Relaxed point defects in MgZr4N5 (I4/m)

Each is one defect in a periodic cell, named by the atoms that it adds and removes. Nearby atoms may have rearranged, and its site needn't be the most stable one. Unless it was free, the lattice is the bulk crystal's, which may come from another functional.

One N vacancy (Mg8N39Zr32), relaxed in r2SCAN:
79
Lattice="-7.1989 7.1989 0 7.1989 0 9.0717 14.3978 14.3978 18.1433" pbc="T T T"
N -3.599 3.599 0
N -1.464 4.3 2.268
Zr -4.951 7.985 2.268
Zr 1.449 2.848 4.525
N 3.599 3.599 4.536
N 0.685 5.057 4.542
N -2.142 6.514 4.542
Mg 0 7.199 4.543
Zr -2.855 8.656 4.541
N 4.296 1.458 6.808
Mg 3.599 3.599 6.804
Zr 0.756 5.046 6.807
N 2.903 5.741 6.808
N 0 7.199 6.804
Zr 2.153 7.955 6.807
Zr -0.756 9.352 6.807
N -1.458 11.494 6.799
Mg 0 7.199 9.039
N 6.507 2.142 9.069
Zr 5.742 4.344 9.066
Zr 2.848 5.75 9.082
N 5.057 6.514 9.065
N 2.142 7.891 9.069
Zr 4.344 8.656 9.066
Zr 1.449 10.046 9.082
N 3.599 10.798 9.072
N 0.685 12.256 9.065
N 8.658 2.894 11.34
Zr 7.953 5.065 11.34
Zr 5.065 6.445 11.34
N 7.199 7.199 11.34
N 4.3 8.663 11.34
Zr 6.445 9.333 11.34
Mg 3.599 10.798 11.34
N 5.739 11.503 11.34
N 2.899 12.934 11.34
Zr 2.134 15.152 11.34
Zr 10.053 5.742 13.613
N 9.34 7.884 13.614
N 6.514 9.34 13.614
Zr 8.656 10.053 13.613
N 10.798 10.798 13.607
Zr 5.75 11.55 13.597
N 7.891 12.256 13.61
N 5.057 13.706 13.61
Mg 7.199 14.398 13.64
Zr 4.351 15.847 13.597
Zr 12.244 6.443 15.872
N 11.494 8.657 15.871
N 8.657 10.102 15.88
Mg 10.798 10.798 15.875
Zr 7.955 12.244 15.872
N 10.102 12.94 15.871
N 7.199 14.398 15.875
Zr 9.352 15.154 15.872
Zr 6.443 16.551 15.872
N 5.741 18.693 15.88
N 13.713 9.34 18.137
Zr 10.053 12.941 18.138
N 12.256 13.706 18.141
Mg 7.199 14.398 18.136
N 9.34 15.083 18.137
Zr 8.656 17.252 18.138
N 7.891 19.455 18.141
Zr 12.948 11.55 18.154
Zr 11.55 15.847 18.154
N 15.862 10.098 20.411
Zr 15.184 12.15 20.411
Zr 12.15 13.612 20.411
N 11.503 15.857 20.411
Zr 13.612 16.645 20.411
Mg 10.798 17.997 20.411
N 10.093 20.137 20.411
Zr 17.245 12.948 22.668
N 16.539 15.09 22.682
N 13.706 16.539 22.682
Zr 12.941 18.742 22.684
N 15.856 17.301 24.943
Zr 19.443 13.642 24.95
